Relaxed structures from a DFT study of N on Se's site next to a vacancy of Se in WSe2 (P63/mmc); 2H polytype, at the measured lattice

They can include metastable forms, forms that only their symmetry keeps from distorting, and reference structures, such as a clean host or a free molecule. Many lattices were held, and may come from another functional. Learned potentials proposed many of the starting structures, and made any amorphous part.

A supercell with the defect (1 N, 78 Se and 40 W atoms, charge -1), relaxed in r2SCAN:
119
Lattice="6.564 -11.3692 0 3.282 0 12.96 -11.487 -8.5269 0" pbc="T T T"
Se -3.287 -18.954 1.561
Se -4.923 -16.111 1.566
Se -1.642 -16.108 1.565
Se -6.565 -13.266 1.561
Se -3.28 -13.265 1.566
Se 0.004 -13.263 1.571
Se 3.286 -13.258 1.572
Se -8.213 -10.417 1.56
Se -4.923 -10.422 1.562
Se -1.638 -10.424 1.568
Se 1.642 -10.424 1.572
Se 4.921 -10.429 1.571
Se -6.567 -7.579 1.561
Se -3.28 -7.577 1.564
Se -0.002 -7.58 1.568
Se 3.28 -7.586 1.567
Se -4.922 -4.734 1.565
Se -1.643 -4.734 1.565
Se 1.636 -4.736 1.56
Se -0.006 -1.886 1.561
W -4.924 -18.004 3.236
W -1.644 -18.003 3.23
W -6.565 -15.159 3.232
W -3.283 -15.159 3.235
W 0 -15.16 3.235
W -8.206 -12.316 3.227
W -4.922 -12.319 3.231
W -1.64 -12.317 3.239
W 1.642 -12.316 3.243
W 4.923 -12.316 3.245
W -9.852 -9.472 3.234
W -6.567 -9.474 3.23
W -3.281 -9.473 3.232
W -0.001 -9.475 3.239
W 3.282 -9.476 3.241
W -4.922 -6.63 3.231
W -1.641 -6.63 3.236
W 1.639 -6.631 3.234
W -3.284 -3.788 3.237
W -0.001 -3.785 3.231
Se -3.281 -18.947 4.904
Se -4.926 -16.106 4.904
Se -1.643 -16.108 4.904
Se -6.565 -13.263 4.901
Se -3.284 -13.265 4.906
Se -0.001 -13.266 4.91
Se 3.282 -13.267 4.913
Se -8.209 -10.425 4.894
Se -4.921 -10.424 4.896
Se -1.645 -10.421 4.908
Se 1.638 -10.421 4.912
Se 4.923 -10.419 4.912
Se -6.563 -7.576 4.896
Se -3.283 -7.578 4.904
Se -0.001 -7.577 4.907
Se 3.281 -7.575 4.906
Se -4.925 -4.739 4.906
Se -1.641 -4.736 4.905
Se 1.642 -4.735 4.901
Se 0.001 -1.895 4.907
Se -6.553 -9.498 7.822
Se 1.681 -0.974 7.93
Se 3.296 -3.766 8.041
Se -1.66 -18.026 8.06
Se -3.273 -15.166 8.105
Se -0.013 -15.173 8.102
Se 3.278 -15.167 8.094
Se -4.91 -12.31 8.083
Se -1.633 -12.328 8.105
Se 1.651 -12.329 8.102
Se 4.954 -12.339 8.067
Se -3.289 -9.486 8.084
Se -0.002 -9.471 8.093
Se 3.287 -9.472 8.082
Se 6.601 -9.488 8.065
Se -4.937 -6.636 8.071
Se -1.639 -6.622 8.084
Se 1.647 -6.612 8.085
Se 4.941 -6.628 8.085
Se 0 -3.755 8.074
W 3.365 -1.778 9.618
W 8.205 -10.569 9.675
W -5.051 -10.36 9.695
W 4.953 -10.435 9.726
W -6.589 -7.732 9.664
W -3.291 -7.581 9.741
W 3.293 -7.567 9.749
W 1.646 -4.684 9.726
W 4.924 -4.713 9.74
W 0.116 -1.811 9.683
W -1.645 -16.144 9.764
W 1.628 -16.121 9.756
W -3.284 -13.262 9.768
W 0.006 -13.279 9.773
W 3.312 -13.275 9.759
W -1.645 -10.426 9.758
W 1.647 -10.421 9.757
W 0.004 -7.564 9.753
W 6.577 -7.598 9.757
W -1.633 -4.723 9.753
N -6.631 -9.483 10.652
Se -1.651 -18.192 11.375
Se -3.281 -15.179 11.432
Se -0.007 -15.196 11.433
Se 3.284 -15.174 11.426
Se -1.642 -12.316 11.432
Se 1.668 -12.319 11.425
Se 5.03 -12.312 11.393
Se -4.961 -12.243 11.404
Se 6.628 -9.567 11.386
Se -3.363 -9.482 11.392
Se -0.002 -9.462 11.42
Se 3.312 -9.475 11.405
Se -4.995 -6.717 11.382
Se -1.645 -6.624 11.416
Se 1.656 -6.584 11.403
Se 4.931 -6.617 11.414
Se 0.055 -3.688 11.384
Se 3.278 -3.617 11.352
